Relaxed structures: P42/mnm ZnSb2O6(100) on I4/mmm Ba2SnO4(001)

2 cells of ZnSb2O6(100) on 5 of Ba2SnO4(001), with [010] along [2-10]; the film is strained by −0.4% and −0.7% in the plane and +0.6% along its normal. The learned potential PET-MAD placed the film on the substrate, for up to three pairs of terminations. DFT then relaxed up to 6 Å on each side of the interface, with the rest of the substrate held and the rest of the film rigid, and the same atoms of each slab alone.

The interface (30 Ba, 156 O, 32 Sb, 15 Sn and 16 Zn atoms), relaxed in r2SCAN+rVV10:
249
Lattice="4.1438 8.2876 0 -8.2876 4.1438 0 0 0 51.84" pbc="T T F"
O -0.004 0.004 6.606
O -4.148 4.147 6.606
O -0.004 4.147 6.606
O -4.148 8.291 6.606
O -0.004 8.291 6.606
Ba -2.071 2.072 6.704
Ba -6.215 6.216 6.704
Ba -2.071 6.216 6.704
Ba 2.072 6.216 6.704
Ba -2.071 10.36 6.704
Sn -0.004 0.001 8.646
O -4.146 2.074 8.648
O -0.002 2.074 8.648
O -6.219 4.144 8.648
Sn -4.148 4.145 8.646
O -2.075 4.144 8.648
Sn -0.004 4.145 8.646
O 2.069 4.144 8.648
O -4.146 6.217 8.648
O -0.002 6.217 8.648
Sn -4.148 8.289 8.646
O -2.075 8.288 8.648
Sn -0.004 8.289 8.646
O 2.069 8.288 8.648
O -4.146 10.361 8.648
Ba -2.076 2.071 10.59
Ba -6.22 6.215 10.59
Ba -2.076 6.215 10.59
Ba 2.068 6.215 10.59
Ba -2.076 10.359 10.59
O -0.001 0.005 10.714
O -4.145 4.149 10.714
O -0.001 4.149 10.714
O -4.145 8.292 10.714
O -0.001 8.292 10.714
O -2.072 2.072 13.211
O -6.216 6.216 13.211
O -2.072 6.216 13.211
O 2.072 6.216 13.211
O -2.072 10.359 13.211
Ba 0 0 13.335
Ba -4.144 4.144 13.335
Ba 0 4.144 13.335
Ba -4.144 8.288 13.335
Ba 0 8.288 13.335
O -4.144 2.072 15.282
Sn -2.072 2.072 15.282
O 0 2.072 15.282
O -6.216 4.144 15.282
O -2.072 4.144 15.282
O 2.072 4.144 15.282
Sn -6.216 6.216 15.282
O -4.144 6.216 15.282
Sn -2.072 6.216 15.282
O 0 6.216 15.282
Sn 2.072 6.216 15.282
O -2.072 8.288 15.282
O 2.072 8.288 15.282
O -4.144 10.359 15.282
Sn -2.072 10.359 15.282
Ba 0 0 17.228
Ba -4.144 4.144 17.228
Ba 0 4.144 17.228
Ba -4.144 8.288 17.228
Ba 0 8.288 17.228
O -2.072 2.072 17.353
O -6.216 6.216 17.353
O -2.072 6.216 17.353
O 2.072 6.216 17.353
O -2.072 10.359 17.353
O -4.16 4.139 19.849
O 0.025 4.118 19.842
O 0.025 8.305 19.846
O -4.169 8.306 19.878
O 4.135 8.277 19.874
Ba -2.067 2.059 19.987
Ba -6.217 6.219 19.996
Ba -2.088 6.222 19.98
Ba 2.094 6.215 19.997
Ba -2.082 10.36 19.993
O 0.005 6.209 21.841
O -0.007 2.075 21.933
O -6.216 4.133 21.898
Sn -4.157 4.137 21.917
O -2.087 4.139 21.867
Sn -0.002 4.143 21.903
O -4.154 6.217 21.925
O -2.073 8.298 21.899
Sn 0.009 8.276 21.907
O 0.02 10.344 21.942
O 2.064 4.141 21.988
Sn -8.274 4.152 21.954
Sn -4.153 8.293 21.955
O 2.09 8.291 21.972
O -4.157 10.367 21.978
Ba -2.097 2.105 23.931
O -4.163 4.115 23.946
O -0.149 4.196 23.92
Ba -2.069 6.18 23.861
O 0.017 8.166 23.929
Ba -2.046 10.302 23.933
O -8.199 4.201 23.999
Ba -6.202 6.234 23.975
Ba 2.071 6.28 23.987
O -4.125 8.285 23.999
O 0.896 3.811 26.399
O -0.279 9.616 26.398
O -2.192 5.318 26.477
O 2.595 7.845 26.526
O -2.972 10.617 26.638
O -4.969 6.395 26.692
Zn -0.502 4.855 27.35
Zn 1.323 9.032 27.397
Sb -3.231 6.395 27.648
Sb -4.091 11.977 27.56
Sb -6.006 7.81 27.672
Sb -1.239 10.634 27.676
O -6.314 3.977 28.339
O -4.141 8.09 28.347
O -0.655 1.22 28.366
O 1.406 5.306 28.444
O -1.465 6.791 28.443
O -3.558 2.614 28.457
O -1.11 3.865 29.048
O -3.819 5.247 29.08
O -6.643 6.676 29.098
O 0.929 8.023 29.083
O -1.766 9.423 29.09
O -4.615 10.844 29.056
Sb -0.15 2.331 29.932
Sb 1.905 6.483 29.949
Sb -2.91 3.71 29.953
Zn -5.711 5.046 30.006
Sb -0.865 7.869 29.965
Zn -3.637 9.233 29.997
O -1.934 2.213 30.809
O 0.119 6.369 30.822
O -4.674 3.516 30.861
O -7.565 4.951 30.855
O -2.617 7.672 30.868
O -5.483 9.103 30.858
O 0.498 3.537 31.372
O -2.359 4.964 31.38
O -5.059 6.366 31.424
O 2.566 7.682 31.379
O -0.293 9.11 31.389
O -2.987 10.518 31.422
Zn -0.519 5.089 32.31
Sb -3.273 6.464 32.304
Sb -6.052 7.858 32.316
Zn 1.553 9.233 32.31
Sb -1.201 10.607 32.304
Sb -3.98 12.002 32.316
O -6.335 3.806 33.197
O -4.263 7.95 33.197
O -0.76 1.052 33.253
O -3.622 2.462 33.265
O 1.312 5.196 33.253
O -1.55 6.606 33.265
O -3.869 5.193 33.711
O -6.73 6.606 33.703
O -1.797 9.336 33.711
O -4.658 10.75 33.703
O -1.155 3.805 33.771
O 0.917 7.949 33.771
Sb -0.165 2.32 34.664
Sb -2.944 3.715 34.653
Zn -5.699 5.089 34.66
Sb 1.907 6.464 34.664
Sb -0.872 7.859 34.653
Zn -3.627 9.232 34.66
O -1.955 2.229 35.545
O 0.117 6.372 35.545
O -4.666 3.573 35.616
O -7.53 4.984 35.603
O -2.594 7.716 35.616
O -5.458 9.128 35.603
O 0.512 3.571 36.051
O -2.348 4.987 36.059
O -5.062 6.374 36.117
O 2.583 7.715 36.051
O -0.276 9.131 36.059
O -2.99 10.517 36.117
Zn -0.519 5.089 37.007
Sb -3.273 6.464 37.001
Sb -6.052 7.858 37.012
Zn 1.553 9.233 37.007
Sb -1.201 10.607 37.001
Sb -3.98 12.002 37.012
O -0.76 1.052 37.95
O -6.335 3.806 37.894
O 1.312 5.196 37.95
O -4.263 7.95 37.894
O -3.622 2.462 37.962
O -1.55 6.606 37.962
O -3.869 5.193 38.408
O -6.73 6.606 38.399
O -1.797 9.336 38.408
O -4.658 10.75 38.399
O -1.155 3.805 38.468
O 0.917 7.949 38.468
Sb -2.944 3.715 39.35
Sb -0.872 7.859 39.35
Sb -0.165 2.32 39.361
Zn -5.699 5.089 39.356
Sb 1.907 6.464 39.361
Zn -3.627 9.232 39.356
O -1.955 2.222 40.233
O 0.117 6.366 40.233
O -4.691 3.546 40.278
O -7.541 4.959 40.273
O -2.619 7.689 40.278
O -5.469 9.103 40.273
O 0.499 3.527 40.799
O -2.375 4.966 40.793
O 2.571 7.671 40.799
O -0.303 9.11 40.793
O -5.061 6.366 40.853
O -2.989 10.51 40.853
Zn -0.533 5.062 41.666
Sb -3.268 6.486 41.719
Sb -6.035 7.869 41.725
Zn 1.539 9.206 41.666
Sb -1.196 10.63 41.719
Sb -3.963 12.013 41.725
O -0.736 1.145 42.551
O -3.542 2.545 42.554
O -6.3 3.879 42.599
O 1.336 5.289 42.551
O -1.47 6.689 42.554
O -4.228 8.023 42.599
O -3.745 5.333 43.237
O -6.671 6.797 43.244
O -1.674 9.477 43.237
O -4.599 10.941 43.244
O -1.081 3.957 43.325
O 0.991 8.1 43.325
Sb -0.178 2.27 44.035
Sb -2.971 3.67 44.032
Sb 1.894 6.414 44.035
Sb -0.9 7.814 44.032
Zn -5.797 4.886 44.339
Zn -3.725 9.03 44.339
O -1.904 2.316 45.019
O 0.167 6.46 45.019
O -4.451 3.787 45.184
O -7.488 5.293 45.183
O -2.379 7.931 45.184
O -5.416 9.437 45.183

The strained slab of P42/mnm ZnSb2O6(100) alone (96 O, 32 Sb and 16 Zn atoms), relaxed in r2SCAN+rVV10:
144
Lattice="4.1438 8.2876 0 -8.2876 4.1438 0 0 0 32" pbc="T T F"
O 0.726 3.768 6.663
O -2.328 5.288 6.665
O 2.798 7.911 6.663
O -0.256 9.432 6.665
O -5.024 6.443 6.847
O -2.952 10.587 6.847
Zn -0.641 4.847 7.487
Zn 1.431 8.99 7.487
Sb -3.298 6.41 7.812
Sb -6.085 7.805 7.814
Sb -1.226 10.553 7.812
Sb -4.013 11.949 7.814
O -6.269 3.95 8.518
O -4.197 8.094 8.518
O -0.634 1.176 8.608
O -3.582 2.65 8.602
O 1.438 5.32 8.608
O -1.51 6.794 8.601
O -1.131 3.866 9.24
O 0.941 8.01 9.24
O -3.841 5.282 9.29
O -6.662 6.689 9.287
O -1.769 9.426 9.29
O -4.59 10.833 9.287
Sb -0.167 2.333 10.118
Sb -2.936 3.716 10.112
Sb 1.905 6.476 10.118
Sb -0.864 7.86 10.112
Zn -5.72 5.051 10.17
Zn -3.648 9.195 10.17
O -1.958 2.216 10.982
O -4.684 3.516 11.045
O -7.565 4.959 11.05
O 0.114 6.36 10.982
O -2.612 7.66 11.045
O -5.493 9.103 11.05
O 0.484 3.531 11.559
O -2.372 4.952 11.561
O -5.069 6.358 11.605
O 2.556 7.675 11.559
O -0.3 9.095 11.561
O -2.997 10.502 11.605
Zn -0.526 5.08 12.478
Sb -3.28 6.455 12.472
Sb -6.059 7.85 12.484
Zn 1.546 9.224 12.478
Sb -1.208 10.599 12.472
Sb -3.987 11.994 12.484
O -0.766 1.043 13.421
O -3.629 2.454 13.433
O -6.342 3.798 13.365
O 1.306 5.187 13.421
O -1.557 6.598 13.433
O -4.27 7.941 13.365
O -1.162 3.797 13.939
O -3.876 5.184 13.879
O -6.737 6.597 13.871
O 0.91 7.94 13.939
O -1.804 9.328 13.879
O -4.665 10.741 13.871
Sb -0.172 2.312 14.832
Sb -2.951 3.707 14.821
Zn -5.706 5.08 14.828
Sb 1.9 6.455 14.832
Sb -0.879 7.85 14.821
Zn -3.634 9.224 14.828
O -1.962 2.22 15.713
O 0.11 6.364 15.713
O -4.673 3.564 15.784
O -7.536 4.975 15.771
O -2.601 7.708 15.784
O -5.464 9.119 15.771
O 0.505 3.562 16.22
O -2.355 4.979 16.227
O 2.577 7.706 16.22
O -0.283 9.122 16.227
O -5.069 6.365 16.285
O -2.997 10.509 16.285
Zn -0.526 5.08 17.175
Sb -3.28 6.455 17.169
Sb -6.059 7.85 17.18
Zn 1.546 9.224 17.175
Sb -1.208 10.599 17.169
Sb -3.987 11.994 17.18
O -0.766 1.043 18.117
O -3.629 2.454 18.13
O -6.342 3.798 18.062
O 1.306 5.187 18.117
O -1.557 6.598 18.13
O -4.27 7.941 18.062
O -1.162 3.797 18.636
O -3.876 5.184 18.576
O -6.737 6.597 18.567
O 0.91 7.94 18.636
O -1.804 9.328 18.576
O -4.665 10.741 18.567
Sb -0.172 2.312 19.529
Sb -2.951 3.707 19.518
Zn -5.706 5.08 19.524
Sb 1.9 6.455 19.529
Sb -0.879 7.85 19.518
Zn -3.634 9.224 19.524
O -1.962 2.213 20.401
O -4.697 3.537 20.446
O -7.548 4.951 20.441
O 0.11 6.357 20.401
O -2.626 7.681 20.446
O -5.476 9.094 20.441
O 0.492 3.519 20.967
O -2.382 4.957 20.961
O -5.068 6.358 21.021
O 2.564 7.662 20.967
O -0.31 9.101 20.961
O -2.996 10.501 21.021
Zn -0.539 5.053 21.834
Zn 1.533 9.197 21.834
Sb -3.275 6.478 21.887
Sb -6.042 7.86 21.893
Sb -1.203 10.622 21.887
Sb -3.97 12.004 21.893
O -0.743 1.137 22.719
O -3.549 2.537 22.722
O 1.329 5.281 22.719
O -1.477 6.68 22.722
O -6.307 3.871 22.767
O -4.235 8.015 22.767
O -3.752 5.324 23.405
O -6.678 6.788 23.412
O -1.68 9.468 23.405
O -4.606 10.932 23.412
O -1.088 3.948 23.493
O 0.984 8.092 23.493
Sb -0.185 2.261 24.203
Sb -2.978 3.662 24.2
Sb 1.887 6.405 24.203
Sb -0.906 7.806 24.2
Zn -5.804 4.877 24.507
Zn -3.732 9.021 24.507
O -1.911 2.308 25.186
O 0.161 6.451 25.186
O -4.457 3.779 25.352
O -7.495 5.285 25.351
O -2.386 7.923 25.352
O -5.423 9.429 25.351
